Relaxed structures from a DFT study of the etch step (*NH)2(*O)SiF + H2O(g) → (*NH)2SiF(OH) + *OH (H2O breaking the Si-O back bond; NH in place of two of the site's O neighbours) on α-cristobalite SiO2(101) with 4.9 single silanols per nm²

They can include metastable forms, forms that only their symmetry keeps from distorting, and reference structures, such as a clean host or a free molecule. Many lattices were held, and may come from another functional. Learned potentials proposed many of the starting structures, and made any amorphous part.

A slab (1 F, 19 H, 2 N, 62 O and 32 Si atoms), relaxed in r2SCAN+rVV10 with the first 40 atoms held:
116
Lattice="12.8567 0 0 -2.0524 12.6918 0 0 0 22.5" pbc="T T F"
H 7.08 2.814 6
H 3.353 5.987 6
H -0.375 9.16 6
H 8.755 12.333 6
H 1.73 0.184 6.474
H 10.859 3.357 6.474
H 7.132 6.53 6.474
H 3.405 9.703 6.474
O 5.86 1.102 7.332
O 2.133 4.275 7.332
O 11.262 7.448 7.332
O 7.535 10.621 7.332
Si 6.589 2.542 7.355
Si 2.862 5.715 7.355
Si -0.866 8.888 7.355
Si 8.264 12.061 7.355
Si 2.254 0.295 7.843
O 9.267 0.518 7.774
Si 11.383 3.467 7.843
O 5.539 3.691 7.774
Si 7.656 6.64 7.843
O 1.812 6.864 7.774
Si 3.929 9.813 7.843
O 10.941 10.037 7.774
O 0 2.816 7.898
O 9.129 5.989 7.898
O 5.402 9.162 7.898
O 1.675 12.335 7.898
Si 5.232 0.017 8.345
O 2.383 1.84 8.29
Si 1.505 3.19 8.345
O 11.512 5.013 8.29
Si 10.634 6.363 8.345
O 7.785 8.186 8.29
Si 6.907 9.536 8.345
O 4.058 11.358 8.29
O 7.806 2.577 8.414
O 4.078 5.75 8.414
O 0.351 8.923 8.414
O 9.481 12.096 8.414
Si 5.378 4.896 8.849
Si 1.648 8.066 8.848
Si 9.099 1.71 8.869
O 10.405 2.665 8.869
O 6.682 5.848 8.866
O 2.955 9.018 8.866
Si 10.785 11.24 8.85
O -0.771 12.198 8.863
O 5.219 0.664 9.817
O 1.559 3.88 9.799
O 10.632 7.004 9.828
O 6.989 10.163 9.824
O 1.429 7.489 10.339
O 8.875 1.113 10.374
O 5.182 4.339 10.355
O 10.634 10.673 10.352
O 0.099 2.224 11.169
Si 0.863 3.647 11.227
H 5.293 11.854 11.184
Si 4.648 0.543 11.325
O 9.14 5.447 11.318
Si 9.988 6.83 11.298
O 5.612 8.432 11.285
Si 6.322 9.885 11.263
O 3.482 1.664 11.544
O -0.167 4.845 11.542
O 5.12 10.954 11.494
O 2.003 11.755 11.544
O 9.027 8.081 11.637
Si 9.445 1.37 11.891
Si 5.662 4.523 11.89
Si 1.951 7.679 11.858
Si -1.692 10.937 11.863
H 6.316 1.883 12.019
O 3.425 7.023 12.007
O 10.94 0.777 12.051
O 9.552 2.972 12.107
O 7.129 3.862 12.086
O -0.211 10.336 12.082
O -1.565 12.513 12.192
N 5.949 0.981 12.331
Si 12.477 1.174 12.308
O 2.118 9.232 12.255
O 1.998 3.671 12.38
Si 8.672 4.301 12.367
O 5.793 6.058 12.352
O 11.177 6.819 12.393
Si 4.946 7.431 12.36
O 7.468 10.021 12.393
Si 1.324 10.625 12.493
Si 3.301 2.777 12.716
Si -0.374 5.929 12.733
O 4.607 3.73 12.82
O 0.92 6.903 12.835
Si 8.83 9.217 12.786
O 10.1 10.215 12.839
N 8.539 0.538 13.083
H 4.598 10.939 13.459
Si 6.913 0.414 13.599
H 9.19 0.061 13.703
O -0.181 1.864 13.774
O 5.091 8.203 13.789
O 8.793 4.829 13.891
O 1.428 11.098 14.039
O -0.698 5.166 14.13
O 4.39 11.627 14.109
H 0.706 1.781 14.155
O 2.936 2.1 14.151
H -0.398 4.253 14.222
H 9.672 5.049 14.224
O 8.697 8.59 14.269
H 2.338 11.233 14.351
H 7.877 8.134 14.48
H 3.593 1.556 14.594
H 4.615 7.867 14.552
F 6.676 1.31 14.892

A slab (1 F, 19 H, 2 N, 62 O and 32 Si atoms), relaxed in r2SCAN+rVV10 with the first 40 atoms held:
116
Lattice="12.8567 0 0 -2.0524 12.6918 0 0 0 22.5" pbc="T T F"
H 7.08 2.814 6
H 3.353 5.987 6
H -0.375 9.16 6
H 8.755 12.333 6
H 1.73 0.184 6.474
H 10.859 3.357 6.474
H 7.132 6.53 6.474
H 3.405 9.703 6.474
O 5.86 1.102 7.332
O 2.133 4.275 7.332
O 11.262 7.448 7.332
O 7.535 10.621 7.332
Si 6.589 2.542 7.355
Si 2.862 5.715 7.355
Si -0.866 8.888 7.355
Si 8.264 12.061 7.355
Si 2.254 0.294 7.843
O 9.266 0.518 7.774
Si 11.383 3.467 7.843
O 5.539 3.691 7.774
Si 7.656 6.64 7.843
O 1.812 6.864 7.774
Si 3.929 9.813 7.843
O 10.942 10.037 7.774
O 0 2.816 7.898
O 9.129 5.989 7.898
O 5.402 9.162 7.898
O 1.675 12.335 7.898
Si 5.232 0.017 8.345
O 2.383 1.84 8.29
Si 1.505 3.19 8.345
O 11.512 5.013 8.29
Si 10.634 6.363 8.345
O 7.785 8.186 8.29
Si 6.907 9.536 8.345
O 4.058 11.358 8.29
O 7.806 2.577 8.414
O 4.078 5.75 8.414
O 0.351 8.923 8.414
O 9.48 12.096 8.414
Si 5.38 4.896 8.85
Si 9.099 1.709 8.869
O 10.405 2.663 8.87
O 6.682 5.85 8.864
Si 1.651 8.066 8.852
O 2.955 9.021 8.865
Si 10.783 11.239 8.85
O -0.772 12.196 8.866
O 5.2 0.663 9.817
O 1.547 3.873 9.806
O 10.649 7.016 9.821
O 6.983 10.186 9.814
O 1.457 7.488 10.346
O 10.619 10.664 10.35
O 8.867 1.112 10.374
O 5.21 4.333 10.357
O 0.079 2.247 11.209
Si 0.854 3.664 11.241
O 5.578 8.465 11.245
Si 6.284 9.917 11.239
H 5.264 11.9 11.181
Si 4.624 0.58 11.327
O 9.128 5.463 11.282
Si 9.978 6.843 11.275
O 3.482 1.728 11.534
O -0.166 4.878 11.546
O 5.093 10.995 11.474
O 9.015 8.096 11.599
O 1.946 11.813 11.586
Si 9.437 1.385 11.888
Si 5.681 4.56 11.891
Si 1.965 7.716 11.869
Si -1.72 10.93 11.864
H 6.335 1.894 11.957
O 10.923 0.779 12.064
O 9.565 2.99 12.07
O 7.144 3.898 12.133
O 3.438 7.082 12.07
O -0.244 10.329 12.097
O 2.107 9.281 12.223
O -1.59 12.508 12.181
N 5.946 1.017 12.306
Si 12.462 1.172 12.327
O 5.827 6.104 12.301
O 1.986 3.697 12.398
Si 8.699 4.322 12.354
O 11.149 6.841 12.395
Si 4.972 7.473 12.379
O 7.431 10.052 12.376
Si 1.289 10.648 12.508
Si 3.312 2.829 12.721
Si -0.38 5.974 12.724
Si 8.775 9.222 12.743
O 4.608 3.793 12.822
O 0.905 6.951 12.83
O 10.059 10.207 12.837
N 8.519 0.591 13.098
H 4.545 10.987 13.453
Si 6.887 0.462 13.595
H 9.167 0.141 13.74
O -0.197 1.816 13.81
O 5.086 8.177 13.834
O 8.934 4.868 13.863
O -0.739 5.232 14.129
O 1.369 11.074 14.066
O 4.359 11.679 14.105
H 0.685 1.719 14.196
O 2.989 2.138 14.158
H 9.853 4.888 14.167
H 5.969 8.279 14.212
O 8.418 8.545 14.178
H -0.263 4.422 14.347
H 2.267 11.218 14.401
H 8.977 7.838 14.512
H 3.715 1.767 14.668
F 6.632 1.361 14.885
